Relaxed structures from a DFT study of these cases:
- an antiparallel bilayer of WS2 on MoS2 in AbA BaB stacking; sites lettered from the bottom, anions in capitals, strained to a common lattice
- an antiparallel bilayer of WS2 on MoS2 in AbA CbC stacking; sites lettered from the bottom, anions in capitals, strained to a common lattice
- an antiparallel bilayer of WS2 on MoS2 midway between AbA BaB and AbA CbC stacking; sites lettered from the bottom, anions in capitals, strained to a common lattice

They can include metastable forms, forms that only their symmetry keeps from distorting, and reference structures, such as a clean host or a free molecule. Many lattices were held, and may come from another functional.

A free-standing sheet (1 Mo and 2 S atoms), relaxed in r2SCAN+rVV10:
3
Lattice="2.7271 -1.5856 0 2.7271 1.5856 0 0 0 18" pbc="T T F"
S 5.454 0 7.438
Mo 1.819 0 9
S 5.454 0 10.562

A free-standing sheet (2 S and 1 W atoms), relaxed in r2SCAN+rVV10:
3
Lattice="2.7674 -1.5867 0 2.7674 1.5867 0 0 0 18" pbc="T T F"
S 0.001 0 7.439
W 1.844 0 9
S 0.001 0 10.561

A free-standing sheet (1 Mo and 2 S atoms), relaxed in r2SCAN+rVV10:
3
Lattice="2.7473 -1.5861 0 2.7473 1.5861 0 0 0 18" pbc="T T F"
S 0 0 7.442
Mo 1.832 0 9
S 0 0 10.558

A free-standing sheet (2 S and 1 W atoms), relaxed in r2SCAN+rVV10:
3
Lattice="2.7473 -1.5861 0 2.7473 1.5861 0 0 0 18" pbc="T T F"
S 0 0 7.435
W 1.832 0 9
S 0 0 10.565

A free-standing sheet (1 Mo, 4 S and 1 W atoms), relaxed in r2SCAN+rVV10:
6
Lattice="2.7473 -1.5861 0 2.7473 1.5861 0 0 0 24" pbc="T T F"
S 0 0 7.311
Mo 1.832 0 8.869
S 0 0 10.428
S 1.832 0 13.558
W 0 0 15.124
S 1.832 0 16.689

A free-standing sheet (1 Mo, 4 S and 1 W atoms), relaxed in r2SCAN+rVV10:
6
Lattice="2.7473 -1.5861 0 2.7473 1.5861 0 0 0 24" pbc="T T F"
S 0 0 7.28
Mo 1.832 0 8.838
S 0 0 10.396
S 3.663 0 13.59
W 1.832 0 15.155
S 3.663 0 16.72

A free-standing sheet (1 Mo, 4 S and 1 W atoms), relaxed in r2SCAN+rVV10 with the layers' lateral shift held:
6
Lattice="2.7473 -1.5861 0 2.7473 1.5861 0 0 0 24" pbc="T T F"
S 5.494 0 7.251
Mo 1.832 0 8.809
S 0 0 10.367
S 2.747 0 13.619
W 0.915 0 15.184
S 2.748 0 16.75

A free-standing sheet (1 Mo and 2 S atoms), relaxed in rev-vdW-DF2:
3
Lattice="2.7202 -1.5816 0 2.7202 1.5816 0 0 0 18" pbc="T T F"
S 5.44 0 7.425
Mo 1.815 0 9
S 5.44 0 10.575

A free-standing sheet (2 S and 1 W atoms), relaxed in rev-vdW-DF2:
3
Lattice="2.7647 -1.5851 0 2.7647 1.5851 0 0 0 18" pbc="T T F"
S 0.001 0 7.426
W 1.842 0 9
S 0.001 0 10.574

A free-standing sheet (1 Mo and 2 S atoms), relaxed in rev-vdW-DF2:
3
Lattice="2.7425 -1.5834 0 2.7425 1.5834 0 0 0 18" pbc="T T F"
S 0 0 7.43
Mo 1.828 0 9
S 0 0 10.57

A free-standing sheet (2 S and 1 W atoms), relaxed in rev-vdW-DF2:
3
Lattice="2.7425 -1.5834 0 2.7425 1.5834 0 0 0 18" pbc="T T F"
S 0 0 7.421
W 1.828 0 9
S 0 0 10.579

A free-standing sheet (1 Mo, 4 S and 1 W atoms), relaxed in rev-vdW-DF2:
6
Lattice="2.7425 -1.5834 0 2.7425 1.5834 0 0 0 24" pbc="T T F"
S 0 0 7.323
Mo 1.828 0 8.892
S 0 0 10.464
S 1.828 0 13.517
W 0 0 15.098
S 1.828 0 16.678

A free-standing sheet (1 Mo, 4 S and 1 W atoms), relaxed in rev-vdW-DF2:
6
Lattice="2.7425 -1.5834 0 2.7425 1.5834 0 0 0 24" pbc="T T F"
S 0 0 7.293
Mo 1.828 0 8.864
S 0 0 10.434
S 3.657 0 13.547
W 1.828 0 15.127
S 3.657 0 16.707

A free-standing sheet (1 Mo, 4 S and 1 W atoms), relaxed in rev-vdW-DF2 with the layers' lateral shift held:
6
Lattice="2.7425 -1.5834 0 2.7425 1.5834 0 0 0 24" pbc="T T F"
S 5.484 0 7.259
Mo 1.829 0 8.829
S 0 0 10.4
S 2.742 0 13.581
W 0.914 0 15.162
S 2.743 0 16.741

A free-standing sheet (2 S and 1 W atoms), relaxed in LDA with the lattice free:
3
Lattice="2.7114 -1.5654 0 2.7114 1.5654 0 0 0 18" pbc="T T F"
S 0 0 7.435
W 1.808 0 9
S 0 0 10.565

A free-standing sheet (1 Mo and 2 S atoms), relaxed in LDA:
3
Lattice="2.6834 -1.5602 0 2.6834 1.5602 0 0 0 18" pbc="T T F"
S 5.366 0 7.439
Mo 1.79 0 9
S 5.366 0 10.561

A free-standing sheet (2 S and 1 W atoms), relaxed in LDA:
3
Lattice="2.7304 -1.5654 0 2.7304 1.5654 0 0 0 18" pbc="T T F"
S 0.001 0 7.439
W 1.819 0 9
S 0.001 0 10.561

A free-standing sheet (1 Mo and 2 S atoms), relaxed in LDA:
3
Lattice="2.707 -1.5629 0 2.707 1.5629 0 0 0 18" pbc="T T F"
S 0 0 7.445
Mo 1.805 0 9
S 0 0 10.555

A free-standing sheet (2 S and 1 W atoms), relaxed in LDA:
3
Lattice="2.707 -1.5629 0 2.707 1.5629 0 0 0 18" pbc="T T F"
S 0 0 7.433
W 1.805 0 9
S 0 0 10.567

A free-standing sheet (1 Mo, 4 S and 1 W atoms), relaxed in LDA:
6
Lattice="2.707 -1.5629 0 2.707 1.5629 0 0 0 24" pbc="T T F"
S 0 0 7.409
Mo 1.805 0 8.964
S 0 0 10.521
S 1.805 0 13.455
W 0 0 15.025
S 1.805 0 16.591

A free-standing sheet (1 Mo, 4 S and 1 W atoms), relaxed in LDA:
6
Lattice="2.707 -1.5629 0 2.707 1.5629 0 0 0 24" pbc="T T F"
S 0 0 7.358
Mo 1.805 0 8.914
S 0 0 10.469
S 3.609 0 13.508
W 1.805 0 15.075
S 3.609 0 16.642

A free-standing sheet (1 Mo, 4 S and 1 W atoms), relaxed in LDA with the layers' lateral shift held:
6
Lattice="2.707 -1.5629 0 2.707 1.5629 0 0 0 24" pbc="T T F"
S 5.413 0 7.327
Mo 1.805 0 8.882
S 0.001 0 10.438
S 2.706 0 13.538
W 0.902 0 15.106
S 2.708 0 16.673
